Relaxed surfaces of Sr6Ti5O18 (P21/c)

Miller indices refer to the conventional cell with roughly a = 23.2 Å, b = 5.5 Å, c = 5.5 Å, beta = 94.9°. A slab's termination, or an adsorbate's site, needn't be the most stable one. Unless it was free, the lattice is the bulk crystal's, which may come from another functional.

A (11-2) slab (180 O, 60 Sr and 50 Ti atoms), relaxed in r2SCAN+U with the first 107 atoms held:
290
Lattice="12.4197 0 0 -5.8693 23.087 0 0 0 27.6388" pbc="T T F"
Ti -1.222 7.882 11.731
Sr 4.95 9.967 11.673
O 11.308 2.055 11.766
Ti 11.183 4.004 11.826
O -1.418 5.954 11.79
Sr 4.979 5.972 11.768
Ti 11.165 0.11 11.901
Sr 4.962 2.059 11.859
Sr -0.921 21.248 11.944
Sr -0.938 17.335 12.035
O 5.459 17.353 12.012
Ti 5.278 19.303 11.976
O 5.152 21.252 12.037
Sr -0.909 13.34 12.129
Ti 5.263 15.425 12.072
O 0.616 7.805 12.299
O 6.815 7.805 12.304
O -1.473 10.9 12.298
O 0.586 4.144 12.432
O 6.852 4.143 12.404
O 5.108 13.449 12.445
O 0.62 0.013 12.481
O 6.773 0.014 12.51
O 0.985 19.44 12.653
O 7.15 19.441 12.675
O 2.151 9.902 12.847
O 0.932 15.286 12.796
O 7.197 15.286 12.768
O 2.615 5.986 12.873
Sr 8.731 10.003 12.882
Sr 8.694 6.009 13.009
Ti 2.495 7.919 12.971
Ti 2.467 0.147 13.14
O 2.318 2.096 13.149
Sr 8.685 2.096 13.097
Ti 2.488 4.04 13.063
O 3.17 10.923 13.078
O -3.254 21.284 13.13
O 8.314 12.458 13.201
Ti -3.424 19.34 13.216
Sr 2.799 21.285 13.183
Ti -3.43 15.462 13.308
Sr 2.79 17.371 13.27
Sr 2.753 13.378 13.397
O -3.086 13.479 13.432
O -3.55 17.395 13.406
O -1.868 8.094 13.483
O 4.287 8.095 13.511
O 4.335 3.94 13.604
O 10.499 3.941 13.626
O 4.313 0.281 13.798
O 10.58 0.28 13.77
O 6.376 9.931 13.834
O -1.522 19.236 13.847
O 4.632 19.237 13.875
O 0.537 12.481 13.981
O -1.551 15.576 13.98
O 4.669 15.575 13.975
Sr -0.027 10.041 14.15
O 6.332 2.129 14.242
Sr 0.003 6.046 14.244
Ti 6.221 7.956 14.207
Sr -0.015 2.132 14.335
Ti 6.206 4.077 14.303
O 6.025 6.027 14.267
Ti 6.188 0.184 14.378
Sr 6.522 21.322 14.42
Ti 0.286 15.498 14.548
O 0.483 17.427 14.489
Sr 6.505 17.408 14.511
Ti 0.301 19.377 14.453
O 0.176 21.325 14.513
Sr 6.535 13.414 14.606
O 1.839 7.879 14.781
O 8.059 7.878 14.775
O 5.971 10.973 14.775
O 1.876 4.217 14.881
O 8.03 4.218 14.908
O 0.131 13.523 14.921
O 1.797 0.087 14.986
O 8.064 0.086 14.957
O -3.991 19.513 15.129
O 2.221 15.359 15.245
O 2.173 19.514 15.152
O 10.058 6.059 15.35
O 9.594 9.975 15.323
O 8.376 15.36 15.272
Ti 9.938 7.992 15.448
Sr 3.755 10.076 15.358
Ti 9.932 4.114 15.539
Sr 3.718 6.083 15.486
Ti 9.91 0.22 15.616
Sr 3.708 2.169 15.573
O 9.762 2.17 15.626
O -1.807 10.996 15.555
O 4.189 21.358 15.606
O 3.338 12.531 15.677
Sr -2.187 17.445 15.746
Ti 4.019 19.414 15.693
Sr -2.177 21.359 15.659
Ti 4.013 15.535 15.784
Sr -2.224 13.451 15.874
O 4.357 13.552 15.909
O 3.893 17.468 15.882
O -0.69 8.168 15.987
O 5.575 8.168 15.96
O -0.642 4.014 16.08
O -1.115 8.688 7.125
O 5.829 22.211 7.453
O -0.43 5.696 7.637
O 5.022 19.296 7.71
O -0.473 2.233 7.826
O 4.121 8.993 7.788
O -0.034 9.463 7.793
O -1.224 19.256 7.809
O -1.29 15.296 7.918
O 4.824 15.254 7.917
Ti 0.1 7.54 8.086
Ti 0.065 0.386 8.246
Ti 0.103 3.98 8.207
Sr 6.446 5.93 8.313
Sr 6.316 10.095 8.315
O 5.619 12.336 8.258
Sr 6.437 2.001 8.397
O 6.737 13.262 8.382
Sr 0.113 17.249 8.417
Ti 6.554 18.941 8.474
Sr 0.308 20.98 8.462
O 1.82 7.553 8.619
O 7.96 7.973 8.642
Sr 0.134 13.498 8.574
Ti 6.444 15.179 8.56
O 1.864 0.268 8.746
O 8.047 3.941 8.683
O 1.808 3.978 8.664
O 6.519 17.18 8.742
O -4.043 19.489 8.727
O 8.114 0.196 8.814
O 3.963 2.149 8.846
O 3.936 5.801 8.792
O -1.832 12.181 8.941
O 2.024 19.153 8.883
O 3.82 9.733 9.035
O 8.393 15.227 9.002
O 1.985 15.344 9.019
Sr -2.294 9.825 9.102
Ti 3.75 7.704 9.2
Sr 3.868 17.234 9.153
Sr 4.095 21.051 9.151
Ti 3.725 3.922 9.33
Ti -2.244 19.207 9.263
Sr 9.857 5.873 9.385
Ti -2.258 15.369 9.409
Ti 3.644 0.088 9.474
Sr 9.825 1.992 9.464
O -2.14 21.375 9.461
Sr 3.936 13.531 9.568
O -2.154 17.343 9.584
O -0.663 7.599 9.736
O 5.563 0.141 9.762
O 5.582 4.043 9.828
O -0.65 4.086 9.849
O 5.546 7.711 9.805
O 11.746 0.174 9.94
O 1.832 12.21 9.886
O -2.053 13.288 9.896
O 8.078 10.829 9.972
O 6.035 19.551 10.158
Sr 1.387 9.827 10.347
O -0.314 19.378 10.282
O 5.968 15.053 10.364
O -0.32 15.359 10.399
O 7.591 5.95 10.479
Ti 7.533 7.884 10.488
Ti 7.53 0.017 10.621
Ti 7.495 3.965 10.617
O 1.667 21.254 10.611
O 7.349 2.072 10.672
Sr 1.279 5.944 10.68
O 7.185 9.893 10.661
Ti 1.554 19.219 10.69
Sr 1.212 2.018 10.787
Sr 7.827 13.271 10.807
Ti 1.495 15.425 10.773
Sr -4.545 21.111 10.759
O 3.068 7.876 10.945
O 1.498 13.226 10.931
Sr 7.891 17.21 10.889
O 1.47 17.325 10.907
O 3.085 3.901 11.027
O 9.355 8.061 10.995
O 9.354 3.905 11.098
O 3.139 0.359 11.194
O 9.31 0.241 11.292
O -0.961 9.888 11.325
O 3.489 19.199 11.289
O 5.378 12.451 11.385
O 3.451 15.453 11.417
O -2.887 19.283 11.357
O -2.814 15.434 11.5
O 5.553 4.035 16.019
O 5.655 0.255 16.189
O 11.718 0.323 16.279
O 5.884 19.261 16.294
O -0.367 15.587 16.445
O 5.844 15.634 16.388
O -0.401 19.194 16.359
O 1.369 10.119 16.479
O 8.136 12.518 16.622
O 1.323 2.191 16.726
Sr 7.278 2.28 16.789
O 1.027 6.097 16.757
Sr 7.318 6.138 16.782
Ti 1.265 7.969 16.778
Ti 1.228 4.152 16.903
Sr 7.268 10.131 16.87
Sr 1.519 17.457 16.883
O 7.896 17.462 16.931
Sr 1.442 21.507 16.889
Ti 1.199 0.326 16.958
Ti -4.788 19.493 17.046
O -4.803 21.35 17.012
Sr 1.486 13.452 17.125
Ti 7.672 15.564 17.086
O 3.061 7.974 17.154
O 9.274 8.001 17.219
O 3.085 0.112 17.326
O 3.067 4.234 17.253
O 9.306 4.412 17.301
O 7.328 13.522 17.313
O 3.298 23.079 17.448
O 0.909 11.099 17.501
O 4.763 10.1 17.627
O 3.434 19.441 17.636
O 4.94 6.141 17.813
O -2.862 15.345 17.773
O 3.487 15.54 17.755
Sr -1.201 9.838 17.887
O -2.828 19.433 17.909
O 4.85 2.181 17.985
Ti 5.013 8.037 18.144
Sr 5.306 17.498 18.147
Ti -0.91 19.454 18.09
O -0.96 21.261 18.099
Ti 4.99 4.203 18.224
O -0.988 13.387 18.245
Ti 4.965 0.333 18.346
Ti -0.992 15.563 18.253
Sr -1.135 6.138 18.398
Sr 5.123 13.54 18.445
Sr 5.209 21.559 18.428
Sr 11.288 2.301 18.497
O 6.804 4.181 18.517
O 0.705 8.205 18.487
O 6.811 8.233 18.496
O 4.551 11.25 18.518
O -1.247 17.377 18.558
O 0.742 0.373 18.745
O 0.73 4.124 18.661
O 6.797 0.088 18.82
O 0.935 15.662 18.763
O 7.016 15.718 18.839
O 0.859 19.286 18.812
O 7.034 19.309 18.808
O 8.675 2.326 18.916
Sr 2.613 9.939 18.944
O 8.885 10.32 18.885
Ti 8.747 8.079 19.023
Sr 8.989 12.891 19.03
Ti 8.745 4.34 19.065
Sr 2.664 6.135 19.107
Ti 8.651 0.566 19.156
Sr 2.629 2.312 19.221
O 8.564 6.231 19.168
O 7.601 11.024 19.159
Sr -3.673 17.469 19.237
Sr -3.421 21.634 19.164
Ti 2.66 19.25 19.316
Ti 2.652 15.647 19.36
O -1.229 14.089 19.522
O 4.05 8.109 19.622
O -2.044 8.225 19.634
O 2.751 13.663 19.588
O 4.056 4.244 19.725
O 3.178 17.44 19.714
O 3.982 0.28 19.814
O 10.342 4.238 19.784
O 10.213 0.258 19.88
O 3.37 20.582 20.081
O 3.739 14.446 20.377

A (11-1) slab (108 O, 36 Sr and 30 Ti atoms), relaxed in r2SCAN+U with the first 63 atoms held:
174
Lattice="7.8448 0 0 2.492 23.2122 0 0 0 27.0974" pbc="T T F"
O 7.776 4.389 11.383
Sr 1.947 2.573 11.599
Sr 5.871 2.573 11.598
O 3.852 0.521 11.81
O 7.864 0.748 11.785
Sr 4.416 21.907 11.995
Sr 8.338 21.908 11.996
O 2.431 19.854 12.239
O 6.432 20.091 12.212
O 3.986 10.516 12.396
Sr 4.392 18.014 12.399
Sr 8.319 18.013 12.394
O 8.559 11.559 12.608
O 2.464 16.21 12.614
O 6.388 15.964 12.695
O 7.51 10.559 12.791
Sr 4.413 14.038 12.798
Sr 8.288 14.043 12.845
O 5.861 8.481 12.922
O 1.885 8.733 12.892
O 7.922 6.642 12.983
Ti 3.939 8.579 12.955
Ti 7.857 8.58 12.959
O 3.753 6.668 13.227
O 1.92 4.597 13.297
O 5.841 4.843 13.349
O 3.908 11.637 13.33
O 4 2.77 13.419
Ti 3.918 4.721 13.36
Ti 7.844 4.721 13.357
O 7.691 2.795 13.647
O 5.85 0.727 13.715
Ti 3.888 0.846 13.747
Ti 7.811 0.846 13.747
O 1.927 0.964 13.78
O 2.578 22.109 13.847
O 4.428 20.061 14.145
Ti 2.425 20.183 14.137
Ti 6.351 20.183 14.134
O 6.269 22.134 14.075
O 6.361 13.267 14.164
O 8.349 20.307 14.197
O 6.516 18.236 14.267
Ti 2.412 16.324 14.535
Ti 6.33 16.325 14.539
O 2.347 18.262 14.511
Sr 1.981 10.861 14.649
O 8.384 16.17 14.602
O 4.408 16.423 14.572
Sr 5.856 10.866 14.696
O 2.759 14.345 14.703
O 3.881 8.94 14.799
O 7.805 8.693 14.88
O 1.709 13.345 14.886
Sr 1.949 6.891 15.1
Sr 5.877 6.89 15.095
O 6.283 14.388 15.098
O 3.837 4.812 15.282
O 7.838 5.049 15.255
Sr 1.931 2.996 15.498
Sr 5.853 2.996 15.499
O 7.757 0.944 15.709
O 3.925 1.171 15.684
O 4.083 0.082 7.94
Sr 5.83 1.964 7.94
O 7.639 0.005 7.957
Sr 4.395 21.614 8.25
O 6.381 19.414 8.33
O 2.483 19.584 8.298
Sr 8.351 21.517 8.318
O 3.58 9.983 8.581
O 7.548 10.049 8.611
O 6.357 15.822 8.693
Sr 4.487 17.694 8.672
Sr 8.333 17.657 8.688
O 2.482 15.467 8.774
O 1.85 8.139 8.996
O 5.783 8.171 8.994
O 4.363 11.144 8.957
Sr 4.504 13.651 8.987
O 5.806 4.177 9.146
O 3.845 6.205 9.127
Ti 3.988 8.164 9.1
Ti 7.9 8.203 9.128
Sr 8.512 13.672 9.128
O 8.093 11.258 9.204
O 7.736 6.214 9.333
O 7.77 2.393 9.441
O 1.91 4.31 9.515
Ti 3.927 4.408 9.536
O 3.892 2.388 9.592
Ti 7.896 4.371 9.567
Ti 3.849 0.486 9.733
Ti 7.844 0.5 9.729
O 1.923 0.281 9.848
O 5.854 0.481 9.944
O 6.446 21.649 10.002
O 2.648 12.869 10.242
O 8.348 19.615 10.248
Ti 2.47 19.797 10.172
Ti 6.378 19.803 10.188
O 2.39 21.668 10.151
O 2.595 17.771 10.35
O 4.424 19.817 10.256
Sr 6.06 10.474 10.631
Ti 2.512 15.904 10.594
Ti 6.398 15.918 10.561
O 8.328 15.984 10.624
O 6.251 17.807 10.591
Sr 2.138 10.466 10.662
O 6.716 13.892 10.749
O 4.448 15.669 10.682
O 3.882 8.343 10.935
O 7.816 8.489 10.914
O 5.653 12.907 10.943
Sr 1.962 6.523 11.128
O 2.238 13.942 11.148
Sr 5.91 6.525 11.157
O 4.009 4.607 11.331
Sr 4.411 22.274 15.962
Sr 8.308 22.263 15.955
O 6.362 20.298 16.138
O 2.512 20.517 16.117
O 8.022 10.964 16.334
Sr 4.363 18.41 16.369
Sr 8.309 18.406 16.391
O 4.631 12.004 16.553
O 2.459 16.423 16.576
O 6.39 16.565 16.555
O 3.559 11.018 16.709
O 5.823 9.221 16.815
Sr 8.13 14.441 16.848
O 3.995 7.101 16.895
O 1.942 8.939 16.861
Ti 3.876 8.981 16.937
Ti 7.786 8.993 16.898
Sr 4.212 14.438 16.869
O 5.847 5.067 17.136
O 7.713 7.137 17.096
O 1.931 5.315 17.228
O 7.652 12.037 17.258
Ti 3.863 5.082 17.366
Ti 7.853 5.093 17.37
Ti 7.81 1.141 17.528
Ti 3.829 1.185 17.513
O 7.817 3.183 17.472
O 1.946 1.257 17.559
O 3.913 3.182 17.635
O 6.443 22.573 17.751
O 5.887 1.399 17.864
Ti 2.402 20.546 17.944
O 2.475 22.583 17.942
Ti 6.315 20.518 17.956
O 8.399 20.624 18
O 4.476 20.657 18.062
O 2.527 18.699 18.177
O 2.184 13.652 18.287
Sr 1.79 11.216 18.366
Ti 2.372 16.709 18.367
Ti 6.287 16.756 18.393
O 6.448 18.717 18.357
Sr 5.79 11.258 18.502
O 5.918 13.771 18.524
O 4.493 16.75 18.495
O 8.423 16.764 18.491
O 7.791 9.43 18.718
Sr 1.96 7.214 18.832
Sr 5.834 7.29 18.783
O 3.89 9.124 18.796
O 2.727 14.863 18.881
O 6.688 14.936 18.915
Sr 5.871 3.59 19.131
O 7.608 5.471 19.15
O 4.064 5.573 19.123

A (011) slab (108 O, 36 Sr and 30 Ti atoms), relaxed in r2SCAN+U with the first 60 atoms held:
174
Lattice="7.8448 0 0 -1.4135 23.1205 0 0 0 26.5508" pbc="T T F"
O 0.715 10.27 11.01
Sr 4.413 12.681 11.615
O 3.908 10.225 11.734
Sr 0.443 12.678 11.662
O 6.388 14.597 11.838
O 2.464 14.854 11.8
Sr 0.475 16.668 11.887
Sr 4.392 16.668 11.892
O 2.431 18.509 12.045
O 6.432 18.747 12.058
Sr 0.493 20.574 12.152
Sr 4.416 20.574 12.151
O 6.344 22.404 12.276
O 2.512 22.632 12.29
Sr 1.931 1.343 12.414
Sr 5.853 1.343 12.415
O 3.837 3.169 12.508
O -0.007 3.407 12.521
Sr 1.949 5.248 12.679
Sr 5.877 5.249 12.674
O 3.881 7.319 12.727
O -0.04 7.063 12.765
O 6.361 11.691 12.832
Sr 1.981 9.238 12.903
Sr 5.856 9.235 12.951
O 2.759 12.663 13.545
O 1.709 11.646 13.556
Ti 2.412 14.642 13.713
Ti 6.33 14.642 13.717
O 0.54 14.479 13.752
O 4.408 14.733 13.766
O 6.516 16.571 13.771
O 6.283 12.638 13.941
O 2.347 16.556 14.016
O 4.428 18.391 13.958
Ti 2.425 18.513 13.971
Ti 6.351 18.513 13.968
O 2.578 20.46 14.01
O 0.504 18.625 14.051
O 0.061 1.23 14.241
O 6.269 20.446 14.239
O 0.497 22.287 14.188
Ti 2.458 22.398 14.24
Ti 6.38 22.398 14.24
O 4.419 22.509 14.292
O 5.826 3.051 14.429
O 3.752 1.215 14.471
Ti -0.021 3.162 14.512
Ti 3.904 3.163 14.509
O 1.901 3.284 14.522
O 3.983 5.119 14.464
O 0.047 9.037 14.539
O -0.186 5.104 14.709
O 1.921 6.943 14.715
O 5.79 7.196 14.728
Ti -0.001 7.034 14.764
Ti 3.918 7.033 14.768
O 3.57 9.013 14.936
O 4.62 10.029 14.925
Sr 0.473 12.441 15.53
O 0.006 10.542 7.753
Sr 0.525 12.747 7.949
Sr 4.472 13.313 7.883
O 2.531 14.902 7.897
O 6.31 15.14 7.905
O 6.368 18.727 8.124
O 2.486 18.916 8.125
Sr 0.455 16.933 8.18
Sr 4.447 17.006 8.203
Sr 0.541 20.894 8.441
Sr 4.394 20.871 8.435
O 2.444 22.628 8.359
O 6.409 22.796 8.369
O -0.055 3.424 8.614
O 3.893 3.564 8.615
O 2.66 11.882 8.629
Sr 1.911 1.652 8.676
Sr 5.88 1.687 8.685
Sr 5.842 5.543 8.924
Sr 1.963 5.558 8.919
O -0.045 7.331 8.872
O 3.882 7.318 8.86
Sr 6.111 9.453 8.913
Sr 1.781 9.431 8.975
O 5.476 11.871 9.489
O 6.561 12.859 9.612
O 2.389 12.778 9.788
O 0.483 14.867 9.819
Ti 2.446 14.901 9.769
Ti 6.386 14.915 9.797
O 4.438 14.755 9.861
O 2.507 16.781 9.861
O 0.501 18.662 10.037
Ti 2.449 18.793 10.021
Ti 6.388 18.805 10.028
O 6.331 16.777 10.091
O 4.424 18.779 10.093
O 6.451 20.678 10.095
O 3.96 1.454 10.335
O 2.398 20.662 10.277
O 4.426 22.548 10.279
O 0.506 22.686 10.337
Ti 2.477 22.708 10.277
Ti 6.386 22.691 10.273
O 7.723 1.441 10.515
O 1.922 3.307 10.529
Ti -0.018 3.459 10.54
Ti 3.885 3.475 10.535
O 3.983 9.365 10.547
O 5.843 3.488 10.577
O 0.069 5.341 10.631
O 3.776 5.358 10.748
O 5.855 7.222 10.806
Ti -0.015 7.281 10.776
Ti 3.915 7.378 10.765
O 1.89 7.46 10.801
O -0.365 9.288 10.949
Sr 4.332 12.482 15.629
O -0.009 9.941 15.696
O 2.474 14.317 15.69
O 6.397 14.539 15.665
Sr 0.433 16.427 15.906
Sr 4.383 16.43 15.904
O 6.346 18.271 15.948
O 2.504 18.502 15.962
Sr 0.471 20.318 16.171
Sr 4.411 20.324 16.172
O 2.413 22.154 16.2
O 6.422 22.366 16.213
Sr 1.959 1.08 16.43
Sr 5.834 1.078 16.444
O -0.083 2.888 16.44
O 3.899 3.119 16.456
O 3.882 6.701 16.643
Sr 1.954 4.979 16.689
Sr 5.861 4.983 16.678
O -0.053 7.094 16.659
O 2.329 11.503 16.922
Sr 5.885 8.955 16.986
Sr 1.933 8.974 17.075
O 6.324 12.228 17.322
O 0.561 14.243 17.543
O 4.446 14.375 17.549
Ti 2.383 14.459 17.51
Ti 6.309 14.422 17.578
O 2.454 16.298 17.652
O 6.435 16.261 17.825
O 0.519 18.235 17.826
Ti 2.385 18.335 17.791
Ti 6.301 18.268 17.787
O 2.76 12.424 17.864
O 4.451 18.206 17.893
O 6.373 20.17 17.928
Ti 6.45 22.164 18.048
O 2.453 20.157 18.114
O 0.456 22.109 18.145
O 4.391 22.1 18.074
Ti 2.519 22.169 18.052
O 3.855 0.903 18.201
O 1.862 2.84 18.336
Ti 0.013 2.852 18.286
Ti 3.95 2.983 18.325
O 7.75 0.92 18.354
O 5.817 2.875 18.377
O -0.041 4.812 18.394
O 5.837 6.738 18.522
O 1.894 6.784 18.534
Ti 3.941 6.89 18.508
O 3.916 8.64 18.457
O 3.827 4.749 18.62
Ti 0.007 6.701 18.593
O 6.373 12.727 18.603
O -0.074 8.764 18.822
O -0.078 8.061 19.997

A (21-2) slab (180 O, 60 Sr and 50 Ti atoms), relaxed in r2SCAN+U with the first 131 atoms held:
290
Lattice="12.4197 0 0 1.574 23.2924 0 0 0 29.3506" pbc="T T F"
Sr 4.979 6.319 11.954
O 11.002 6.303 11.978
O 10.947 11.275 11.958
O 7.197 15.686 11.959
O 13.352 15.69 11.986
O 3.137 0.535 12.095
O 9.29 0.539 12.123
Ti 11.183 4.368 12.222
Sr 2.79 17.813 12.235
O 0.616 8.198 12.287
O 6.815 8.199 12.293
O 11.308 2.424 12.369
O 8.869 17.851 12.368
Sr 4.962 2.438 12.461
Ti 8.989 15.919 12.476
O 2.151 10.341 12.609
Sr 8.731 10.445 12.633
O 4.632 19.733 12.639
O 10.898 19.729 12.611
Ti 11.165 0.504 12.71
O 3.17 11.381 12.731
O 8.314 12.92 12.689
O 0.586 4.572 12.809
O 6.852 4.568 12.781
Sr 2.753 13.856 12.787
O 9.333 13.96 12.811
Ti 2.495 8.383 12.944
Sr 6.522 21.864 12.959
O 2.615 6.45 13.052
O 4.669 16.103 13.128
O 10.868 16.103 13.133
O 12.596 21.877 13.052
Sr 8.694 6.488 13.185
Ti 12.721 19.933 13.198
O 0.62 0.47 13.297
O 6.773 0.473 13.325
Ti 2.488 4.536 13.447
O 10.552 8.611 13.434
O 12.902 17.998 13.442
O 4.287 8.615 13.461
O 12.957 13.026 13.462
Sr 6.505 17.982 13.466
O 6.376 10.475 13.588
O 2.318 2.612 13.74
Sr 8.685 2.606 13.687
Ti 12.706 16.087 13.706
Ti 2.467 0.673 13.937
Sr 12.393 10.618 13.89
O 2.173 20.144 13.879
O 8.428 20.141 13.857
O 4.335 4.494 13.995
O 10.499 4.497 14.018
Sr 6.535 14.02 13.985
O 4.189 22.025 14.135
Ti 6.221 8.551 14.169
Sr 10.243 22.032 14.187
O 12.551 14.162 14.287
O 6.025 6.64 14.433
Sr 12.422 6.656 14.409
O 5.971 11.612 14.412
O 2.221 16.022 14.413
O 8.376 16.026 14.441
Ti 4.019 20.102 14.428
O 10.58 0.872 14.55
O 4.313 0.876 14.578
Ti 6.206 4.704 14.676
O 1.839 8.535 14.747
O 8.059 8.534 14.742
Sr 10.233 18.15 14.69
O 6.332 2.761 14.823
O 3.893 18.187 14.823
Sr 12.405 2.774 14.915
Ti 4.013 16.255 14.931
O 9.594 10.678 15.064
Sr 3.755 10.782 15.088
O 3.338 13.256 15.144
O 5.921 20.066 15.066
O 12.075 20.069 15.093
Ti 6.188 0.841 15.165
O 1.876 4.905 15.236
O 10.613 11.717 15.185
Sr 10.196 14.192 15.242
O 8.03 4.908 15.263
O 4.357 14.296 15.266
Ti 9.938 8.719 15.398
Sr 1.546 22.2 15.414
O 10.058 6.787 15.507
O 7.619 22.213 15.506
Sr 3.718 6.824 15.639
O 5.892 16.44 15.587
O 12.112 16.439 15.582
Ti 7.745 20.269 15.653
O 1.797 0.81 15.78
O 8.064 0.806 15.751
Ti 9.932 4.872 15.902
O 5.575 8.948 15.889
O 11.73 8.951 15.916
O 7.98 13.362 15.917
Sr 1.529 18.318 15.92
O 7.926 18.334 15.896
O 1.4 10.812 16.042
Sr 3.708 2.942 16.142
O 9.762 2.948 16.194
Ti 7.73 16.423 16.16
Sr 7.416 10.954 16.344
O 3.452 20.477 16.311
O 9.616 20.48 16.334
Ti 9.91 1.009 16.392
Sr 1.558 14.356 16.439
O 5.522 4.833 16.472
O 11.778 4.83 16.45
Ti 1.245 8.887 16.623
Sr 5.266 22.368 16.642
O 11.632 22.362 16.589
O 7.575 14.499 16.741
O 1.049 6.976 16.887
Sr 7.446 6.992 16.863
O 0.994 11.948 16.867
O 3.399 16.362 16.895
O 9.664 16.359 16.868
Ti 11.462 20.438 16.882
O 5.604 1.208 17.004
O 11.757 1.212 17.032
Ti 1.23 5.041 17.131
Sr 5.256 18.486 17.145
O 3.082 8.871 17.197
O 9.282 8.871 17.202
O 1.355 3.097 17.278
O 11.336 18.524 17.277
Sr 7.429 3.11 17.37
Ti 11.456 16.591 17.385
O 11.537 8.607 7.311
O 11.944 5.502 7.934
Ti 12.483 7.39 8.106
O 12.002 2.012 8.476
O 1.831 7.627 8.484
Ti 12.546 3.826 8.637
O 3.377 9.695 8.621
O 13.819 21.73 8.901
O 1.836 3.939 9.04
Sr 10.093 9.697 9.028
O 6.255 19.402 9.04
O 12.274 19.43 9.024
Ti 0.15 0.132 9.152
Ti 3.679 7.862 9.324
O 3.812 10.862 9.393
Sr 4.171 13.389 9.391
O 3.674 5.962 9.538
O 12.293 15.396 9.538
Sr 7.774 21.239 9.497
O 6.032 15.15 9.614
O 8.277 0.02 9.723
O 1.837 0.304 9.716
Sr 9.981 5.981 9.724
Ti 1.477 19.395 9.653
O 11.797 7.726 9.81
O 5.532 8.051 9.831
O 3.797 2.166 9.878
Ti 3.739 4.016 9.869
O 7.384 9.915 9.879
Sr 7.651 17.48 9.905
O 1.539 17.565 10.024
O 8.371 10.982 10.141
O 0.851 12.591 10.119
O 3.428 19.651 10.061
Sr 9.843 1.956 10.15
Sr 1.504 10.279 10.168
O 1.87 13.641 10.216
Ti 1.446 15.648 10.192
O 9.445 19.426 10.169
O 11.831 4.164 10.272
Ti 3.733 0.236 10.397
O 5.538 4.216 10.432
O 7.574 6.133 10.416
Sr 11.414 21.342 10.417
O 5.309 21.681 10.437
Ti 7.321 8.027 10.546
Sr 7.832 13.694 10.462
Ti 5.245 19.552 10.492
O 3.45 15.555 10.589
Sr 11.282 17.59 10.648
O 5.58 0.225 10.742
O 9.495 15.769 10.676
O 11.683 0.31 10.751
Sr 1.348 6.15 10.794
O 9.266 8.191 10.79
O 3.05 8.243 10.962
O 5.732 12.584 11.003
O 5.414 17.647 10.969
Ti 7.318 4.203 11.086
O 11.392 10.148 11.086
O 7.449 2.381 11.173
Ti 5.245 15.781 11.15
Ti 7.479 0.262 11.348
O 9.329 4.229 11.303
Sr 1.261 2.263 11.368
Sr 5.052 10.276 11.449
O 13.456 19.942 11.368
O 3.016 4.173 11.522
Sr 11.565 13.773 11.488
O 7.111 19.82 11.501
O 9.092 21.698 11.685
Ti 11.239 8.222 11.786
O 5.094 13.678 11.767
Sr 2.944 21.575 11.771
Ti 8.95 19.714 11.96
O 4.558 11.1 17.497
O 13.331 20.38 17.481
O 3.106 5.23 17.584
O 9.296 5.168 17.599
O 7.023 20.315 17.552
Ti 1.211 1.249 17.694
O 10.69 13.672 17.661
Sr 5.116 14.583 17.739
O 5.558 12.098 17.813
O 11.723 14.677 17.863
O 2.647 22.522 17.946
Sr 8.863 22.669 17.893
O 5.05 7.158 18.017
Ti 4.919 9.104 18.008
O 13.3 16.709 18.006
O 3.109 1.075 18.107
O 7.154 16.813 18.085
O 9.148 1.035 18.208
Ti 2.686 20.641 18.188
Sr 11.112 7.212 18.348
O 0.751 9.282 18.327
O 6.696 9.428 18.291
Sr 9.019 18.642 18.265
O 2.917 18.657 18.296
Ti 4.961 5.25 18.404
Sr 11.305 11.21 18.356
O 2.939 13.651 18.401
O 4.807 3.246 18.615
O 8.681 11.268 18.589
Ti 2.695 16.74 18.732
O 6.744 5.123 18.818
O 10.989 20.753 18.824
Sr 11.187 3.512 18.91
O 0.791 5.199 18.922
Sr 2.326 11.222 18.893
Ti 4.924 1.377 19.048
O 4.62 20.741 18.985
Sr 2.514 7.274 19.127
Sr 8.892 14.662 19.058
O 8.357 7.272 19.219
O 2.628 14.791 19.211
O 6.492 22.56 19.161
Sr 12.789 22.867 19.152
Ti 8.69 9.15 19.266
O 10.86 17.036 19.314
Ti 6.515 20.711 19.251
O 4.745 16.827 19.39
O 0.818 1.49 19.467
Sr 12.764 18.831 19.531
O 6.72 1.388 19.624
O 10.404 9.234 19.631
O 8.952 12.224 19.602
Sr 2.529 3.495 19.667
O 4.249 9.228 19.694
O 8.547 3.318 19.802
Ti 8.644 5.43 19.815
O 12.884 12.413 19.808
O 6.468 14.098 19.784
Ti 6.543 17.019 19.805
O 8.417 20.682 19.822
Ti 8.807 1.485 19.985
Sr 6.598 11.49 19.992
O 2.089 20.737 19.974
O 4.27 5.481 20.13
O 10.389 5.501 20.065
O 6.25 18.94 20.06
Sr 4.031 23.032 20.099
Sr 12.715 14.717 20.25
O 2.082 17.207 20.378
Ti 10.099 20.904 20.412
O 10.47 1.53 20.474
Sr 6.271 7.497 20.54
O 6.892 15.251 20.54
O 8.404 17.356 20.501
O 4.019 1.641 20.6
Sr 3.806 18.925 20.602
O 10.346 22.67 20.633
O 7.677 9.509 20.741
Sr 6.183 3.686 20.828
Ti 10.165 17.3 20.951
O 10.681 19.203 21.128
O 7.607 5.556 21.3
O 10.309 15.385 21.388
O 11.398 16.211 21.965
